Relaxed surfaces of Mo5Ir15Os4 (P-3m1)

Miller indices refer to the conventional cell with roughly a = 5.5 Å, c = 26.3 Å. A slab's termination, or an adsorbate's site, needn't be the most stable one. Unless it was free, the lattice is the bulk crystal's, which may come from another functional.

A (0001) slab with N added as an adsorbate (30 Ir, 10 Mo, 1 N and 8 Os atoms), relaxed in RPBE with the first 40 atoms held:
49
Lattice="5.5516 0 0 -2.7758 4.8079 0 0 0 38.8788" pbc="T T F"
Ir 1.402 0.809 6.096
Ir 4.15 0.809 6.096
Mo 0 3.205 6.117
Ir 2.776 3.189 6.096
Os 0 1.601 8.247
Os 2.776 1.603 8.232
Os -1.389 4.007 8.247
Os 1.389 4.007 8.247
Os 1.397 0.807 10.39
Os 4.155 0.807 10.39
Os 0 3.205 10.377
Os 2.776 3.195 10.39
Ir 0 1.611 12.59
Mo 2.776 1.603 12.592
Ir -1.381 4.002 12.59
Ir 1.381 4.002 12.59
Ir 1.383 0.798 14.826
Ir 4.169 0.798 14.826
Mo 0 3.205 14.836
Ir 2.776 3.211 14.826
Ir 0 1.598 17.044
Mo 2.776 1.603 17.032
Ir -1.392 4.009 17.044
Ir 1.392 4.009 17.044
Ir 1.386 0.8 19.258
Ir 4.166 0.8 19.258
Mo 0 3.205 19.255
Ir 2.776 3.208 19.258
Ir 0 1.599 21.474
Mo 2.776 1.603 21.474
Ir -1.391 4.008 21.474
Ir 1.391 4.008 21.474
Ir 1.385 0.8 23.691
Ir 4.166 0.8 23.691
Mo 0 3.205 23.691
Ir 2.776 3.208 23.691
Ir 0 1.6 25.907
Mo 2.776 1.603 25.91
Ir -1.39 4.008 25.907
Ir 1.39 4.008 25.907
Ir 1.413 0.816 28.084
Ir 4.197 0.804 28.136
Ir 2.795 3.233 28.136
Mo -0.024 3.192 28.194
Mo 2.8 1.616 30.329
Ir 1.337 3.977 30.264
Ir -0.101 1.624 30.362
Ir -1.42 3.908 30.362
N 1.402 0.809 31.414

A (0001) slab with N added as an adsorbate (30 Ir, 10 Mo, 1 N and 8 Os atoms), relaxed in RPBE with the first 40 atoms held:
49
Lattice="5.5516 0 0 -2.7758 4.8079 0 0 0 38.8788" pbc="T T F"
Mo 2.776 1.603 6.113
Ir 0 1.655 6.08
Ir -1.343 3.981 6.08
Ir 1.343 3.981 6.08
Mo 0 3.205 8.197
Ir 1.373 0.793 8.259
Ir 4.179 0.793 8.259
Ir 2.776 3.223 8.259
Ir 0 1.6 10.472
Mo 2.776 1.603 10.469
Ir -1.39 4.008 10.472
Ir 1.39 4.008 10.472
Ir 1.385 0.8 12.688
Ir 4.166 0.8 12.688
Mo 0 3.205 12.687
Ir 2.776 3.208 12.688
Ir 0 1.599 14.905
Mo 2.776 1.603 14.905
Ir -1.391 4.008 14.905
Ir 1.391 4.008 14.905
Ir 1.386 0.8 17.121
Ir 4.166 0.8 17.121
Mo 0 3.205 17.124
Ir 2.776 3.208 17.121
Ir 0 1.598 19.335
Mo 2.776 1.603 19.347
Ir -1.392 4.009 19.335
Ir 1.392 4.009 19.335
Mo 0 3.205 21.542
Ir 1.383 0.798 21.553
Ir 4.169 0.798 21.553
Ir 2.776 3.211 21.553
Ir 0 1.611 23.789
Mo 2.776 1.603 23.787
Ir -1.381 4.002 23.789
Ir 1.381 4.002 23.789
Os 1.397 0.807 25.989
Os 4.155 0.807 25.989
Os 0 3.205 26.002
Os 2.776 3.195 25.989
Os 1.375 3.999 28.096
Os -0.008 1.607 28.162
Os 2.805 1.62 28.156
Os -1.388 3.997 28.162
Ir 1.4 0.809 30.261
Ir 4.165 0.864 30.338
Mo -0.053 3.175 30.346
Ir 2.83 3.175 30.338
N 1.377 4 31.422

A (0001) slab with O added as an adsorbate (30 Ir, 10 Mo, 1 O and 8 Os atoms), relaxed in RPBE with the first 40 atoms held:
49
Lattice="5.5516 0 0 -2.7758 4.8079 0 0 0 38.8788" pbc="T T F"
Ir 1.402 0.809 6.096
Ir 4.15 0.809 6.096
Mo 0 3.205 6.117
Ir 2.776 3.189 6.096
Os 0 1.601 8.247
Os 2.776 1.603 8.232
Os -1.389 4.007 8.247
Os 1.389 4.007 8.247
Os 1.397 0.807 10.39
Os 4.155 0.807 10.39
Os 0 3.205 10.377
Os 2.776 3.195 10.39
Ir 0 1.611 12.59
Mo 2.776 1.603 12.592
Ir -1.381 4.002 12.59
Ir 1.381 4.002 12.59
Ir 1.383 0.798 14.826
Ir 4.169 0.798 14.826
Mo 0 3.205 14.836
Ir 2.776 3.211 14.826
Ir 0 1.598 17.044
Mo 2.776 1.603 17.032
Ir -1.392 4.009 17.044
Ir 1.392 4.009 17.044
Ir 1.386 0.8 19.258
Ir 4.166 0.8 19.258
Mo 0 3.205 19.255
Ir 2.776 3.208 19.258
Ir 0 1.599 21.474
Mo 2.776 1.603 21.474
Ir -1.391 4.008 21.474
Ir 1.391 4.008 21.474
Ir 1.385 0.8 23.691
Ir 4.166 0.8 23.691
Mo 0 3.205 23.691
Ir 2.776 3.208 23.691
Ir 0 1.6 25.907
Mo 2.776 1.603 25.91
Ir -1.39 4.008 25.907
Ir 1.39 4.008 25.907
Ir 1.375 0.794 28.081
Ir 4.176 0.794 28.081
Ir 2.776 3.22 28.081
Mo 0 3.205 28.183
Ir 0 1.661 30.282
Ir -1.338 3.978 30.282
Ir 1.338 3.978 30.282
Mo 2.776 1.603 30.803
O 2.776 1.603 32.487

A (0001) slab with O added as an adsorbate (30 Ir, 10 Mo, 1 O and 8 Os atoms), relaxed in RPBE with the first 40 atoms held:
49
Lattice="5.5516 0 0 -2.7758 4.8079 0 0 0 38.8788" pbc="T T F"
Ir 1.402 0.809 6.096
Ir 4.15 0.809 6.096
Mo 0 3.205 6.117
Ir 2.776 3.189 6.096
Os 0 1.601 8.247
Os 2.776 1.603 8.232
Os -1.389 4.007 8.247
Os 1.389 4.007 8.247
Os 1.397 0.807 10.39
Os 4.155 0.807 10.39
Os 0 3.205 10.377
Os 2.776 3.195 10.39
Ir 0 1.611 12.59
Mo 2.776 1.603 12.592
Ir -1.381 4.002 12.59
Ir 1.381 4.002 12.59
Ir 1.383 0.798 14.826
Ir 4.169 0.798 14.826
Mo 0 3.205 14.836
Ir 2.776 3.211 14.826
Ir 0 1.598 17.044
Mo 2.776 1.603 17.032
Ir -1.392 4.009 17.044
Ir 1.392 4.009 17.044
Ir 1.386 0.8 19.258
Ir 4.166 0.8 19.258
Mo 0 3.205 19.255
Ir 2.776 3.208 19.258
Ir 0 1.599 21.474
Mo 2.776 1.603 21.474
Ir -1.391 4.008 21.474
Ir 1.391 4.008 21.474
Ir 1.385 0.8 23.691
Ir 4.166 0.8 23.691
Mo 0 3.205 23.691
Ir 2.776 3.208 23.691
Ir 0 1.6 25.907
Mo 2.776 1.603 25.91
Ir -1.39 4.008 25.907
Ir 1.39 4.008 25.907
Ir 1.362 0.786 28.13
Ir 4.171 0.809 28.116
Ir 2.786 3.207 28.116
Mo 0.026 3.22 28.156
Ir 0.066 1.669 30.298
Ir -1.298 4.03 30.298
Ir 1.38 4.002 30.265
Mo 2.786 1.609 30.384
O 4.018 2.32 31.686

A (0001) slab (30 Ir, 10 Mo and 8 Os atoms), relaxed in RPBE with the first 40 atoms held:
48
Lattice="5.5516 0 0 -2.7758 4.8079 0 0 0 38.8788" pbc="T T F"
Ir 1.402 0.809 6.096
Ir 4.15 0.809 6.096
Mo 0 3.205 6.117
Ir 2.776 3.189 6.096
Os 0 1.601 8.247
Os 2.776 1.603 8.232
Os -1.389 4.007 8.247
Os 1.389 4.007 8.247
Os 1.397 0.807 10.39
Os 4.155 0.807 10.39
Os 0 3.205 10.377
Os 2.776 3.195 10.39
Ir 0 1.611 12.59
Mo 2.776 1.603 12.592
Ir -1.381 4.002 12.59
Ir 1.381 4.002 12.59
Ir 1.383 0.798 14.826
Ir 4.169 0.798 14.826
Mo 0 3.205 14.836
Ir 2.776 3.211 14.826
Ir 0 1.598 17.044
Mo 2.776 1.603 17.032
Ir -1.392 4.009 17.044
Ir 1.392 4.009 17.044
Ir 1.386 0.8 19.258
Ir 4.166 0.8 19.258
Mo 0 3.205 19.255
Ir 2.776 3.208 19.258
Ir 0 1.599 21.474
Mo 2.776 1.603 21.474
Ir -1.391 4.008 21.474
Ir 1.391 4.008 21.474
Ir 1.385 0.8 23.691
Ir 4.166 0.8 23.691
Mo 0 3.205 23.691
Ir 2.776 3.208 23.691
Ir 0 1.6 25.907
Mo 2.776 1.603 25.91
Ir -1.39 4.008 25.907
Ir 1.39 4.008 25.907
Ir 1.375 0.794 28.122
Ir 4.177 0.794 28.122
Ir 2.776 3.22 28.122
Mo 0 3.205 28.186
Mo 2.776 1.603 30.267
Ir 0 1.654 30.298
Ir -1.343 3.981 30.298
Ir 1.343 3.981 30.298
